Relaxed structures: Im-3m Nb(110) on P42/mnm MgF2(110)

8 cells of Nb(110) on 3 of MgF2(110), with [001] along [1-10]; the film is strained by −1.6% and −2.5% in the plane and +3.5% along its normal. The learned potential PET-MAD placed the film on the substrate, for up to three pairs of terminations. DFT then relaxed up to 6 Å on each side of the interface, with the rest of the substrate held and the rest of the film rigid, and the same atoms of each slab alone.

The interface (F72Mg36Nb40), relaxed in r2SCAN+rVV10:
148
Lattice="0 6.4861 0 -9.08 0 0 0 0 44.8" pbc="T T F"
F -6.056 0.006 7.25
F -3.029 0.006 7.25
F -0.003 0.006 7.25
Mg -7.568 0.001 8.4
Mg -4.542 0.001 8.4
Mg -1.515 0.001 8.4
F -7.565 2.018 8.448
F -4.538 2.018 8.448
F -1.512 2.018 8.448
F -7.565 4.469 8.437
F -4.538 4.469 8.437
F -1.511 4.469 8.437
Mg -9.078 3.244 8.655
Mg -6.052 3.244 8.655
Mg -3.025 3.244 8.655
F -6.055 6.482 9.806
F -3.029 6.482 9.806
F -0.002 6.482 9.806
F -6.053 3.248 10.562
F -3.027 3.248 10.562
F 0 3.248 10.562
Mg -6.053 0 11.779
Mg -3.026 0 11.779
Mg 0 0 11.779
F -7.566 1.288 11.812
F -4.54 1.288 11.812
F -1.513 1.288 11.812
F -7.566 5.201 11.817
F -4.539 5.201 11.817
F -1.513 5.201 11.817
Mg -7.567 3.245 11.859
Mg -4.54 3.245 11.859
Mg -1.513 3.245 11.859
F -6.053 3.243 13.11
F -3.027 3.243 13.11
F 0 3.243 13.11
F -6.053 0 13.794
F -3.027 0 13.794
F 0 0 13.794
Mg -7.567 0 15.073
Mg -4.54 0 15.073
Mg -1.513 0 15.073
F -7.567 1.963 15.073
F -4.54 1.963 15.073
F -1.513 1.963 15.073
Mg -6.053 3.243 15.073
Mg -3.027 3.243 15.073
Mg 0 3.243 15.073
F -7.567 4.523 15.073
F -4.54 4.523 15.073
F -1.513 4.523 15.073
F -6.053 0 16.353
F -3.027 0 16.353
F 0 0 16.353
F -6.053 3.243 17.037
F -3.027 3.243 17.037
F 0 3.243 17.037
Mg -6.053 0 18.316
Mg -3.027 0 18.316
Mg 0 0 18.316
F -7.567 1.28 18.316
F -4.54 1.28 18.316
F -1.513 1.28 18.316
Mg -7.567 3.243 18.316
Mg -4.54 3.243 18.316
Mg -1.513 3.243 18.316
F -7.567 5.206 18.316
F -4.54 5.206 18.316
F -1.513 5.206 18.316
F -6.053 3.243 19.596
F -3.027 3.243 19.596
F 0 3.243 19.596
F -6.053 0 20.28
F -3.027 0 20.28
F 0 0 20.28
Mg 0 3.241 21.54
F -7.563 1.961 21.57
F -4.54 1.961 21.571
F -1.517 1.961 21.569
Mg -6.051 3.24 21.552
Mg -3.029 3.24 21.552
F -7.562 4.52 21.569
F -4.54 4.52 21.572
F -1.518 4.52 21.568
Mg -7.565 6.484 21.588
Mg -4.54 6.483 21.592
Mg -1.515 6.484 21.588
F -6.053 6.482 22.883
F -3.027 6.484 22.883
F 0 6.481 22.882
F -6.04 3.235 23.527
F -3.04 3.234 23.527
F 0 3.237 23.485
Mg -7.558 3.235 24.748
Mg -1.522 3.235 24.749
F -7.561 1.279 24.797
F -4.54 1.276 24.797
F -1.519 1.279 24.797
Mg -4.54 3.231 24.791
F -7.553 5.19 24.804
F -4.54 5.187 24.793
F -1.528 5.19 24.805
Mg -6.051 6.479 24.908
Mg -3.029 6.479 24.907
Mg 0 6.474 24.886
F 0 3.249 25.964
F -6.047 3.213 26.154
F -3.034 3.213 26.153
Nb -9.079 3.322 28.127
Nb -4.538 3.322 28.146
Nb -6.798 1.633 28.158
Nb -2.277 1.633 28.16
Nb -6.813 5.006 28.185
Nb -2.264 5.006 28.186
Nb -4.54 0.067 28.259
Nb 0.001 0.073 28.345
Nb -9.079 1.704 30.542
Nb -4.539 1.718 30.53
Nb -6.809 3.311 30.501
Nb -2.268 3.311 30.501
Nb -4.539 4.909 30.537
Nb -6.799 0.071 30.585
Nb -2.279 0.071 30.585
Nb -9.079 4.924 30.554
Nb -9.079 0.067 32.94
Nb -4.539 0.067 32.94
Nb -6.809 1.688 32.94
Nb -2.269 1.688 32.94
Nb -9.079 3.31 32.94
Nb -4.539 3.31 32.94
Nb -6.809 4.931 32.94
Nb -2.269 4.931 32.94
Nb -6.809 0.066 35.354
Nb -2.269 0.066 35.354
Nb -4.539 1.688 35.354
Nb 0.001 1.688 35.354
Nb -6.809 3.309 35.354
Nb -2.269 3.309 35.354
Nb -4.539 4.931 35.354
Nb 0.001 4.931 35.354
Nb -4.541 0.063 37.643
Nb -0.001 0.063 37.643
Nb -6.811 1.685 37.643
Nb -2.271 1.685 37.643
Nb -4.541 3.306 37.643
Nb -0.001 3.306 37.643
Nb -6.811 4.928 37.643
Nb -2.271 4.928 37.643

The strained slab of Im-3m Nb(110) alone (Nb40), relaxed in r2SCAN+rVV10:
40
Lattice="0 6.4861 0 -9.08 0 0 0 0 23.04" pbc="T T F"
Nb -9.074 0.02 6.805
Nb -4.534 0.02 6.805
Nb -6.804 1.641 6.805
Nb -2.264 1.641 6.805
Nb -9.074 3.263 6.805
Nb -4.534 3.263 6.805
Nb -6.804 4.884 6.805
Nb -2.264 4.884 6.805
Nb -6.804 0.021 9.12
Nb -2.264 0.021 9.12
Nb -9.074 1.642 9.12
Nb -4.534 1.642 9.12
Nb -6.804 3.264 9.12
Nb -2.264 3.264 9.12
Nb -9.074 4.885 9.12
Nb -4.534 4.885 9.12
Nb -9.074 0.021 11.517
Nb -4.534 0.021 11.517
Nb -6.804 1.643 11.517
Nb -2.264 1.643 11.517
Nb -9.074 3.264 11.517
Nb -4.534 3.264 11.517
Nb -6.804 4.886 11.517
Nb -2.264 4.886 11.517
Nb -6.804 0.021 13.931
Nb -2.264 0.021 13.931
Nb -9.074 1.642 13.931
Nb -4.534 1.642 13.931
Nb -6.804 3.264 13.931
Nb -2.264 3.264 13.931
Nb -9.074 4.885 13.931
Nb -4.534 4.885 13.931
Nb -9.076 0.018 16.22
Nb -4.536 0.018 16.22
Nb -6.806 1.639 16.22
Nb -2.266 1.639 16.22
Nb -9.076 3.261 16.22
Nb -4.536 3.261 16.22
Nb -6.806 4.882 16.22
Nb -2.266 4.882 16.22
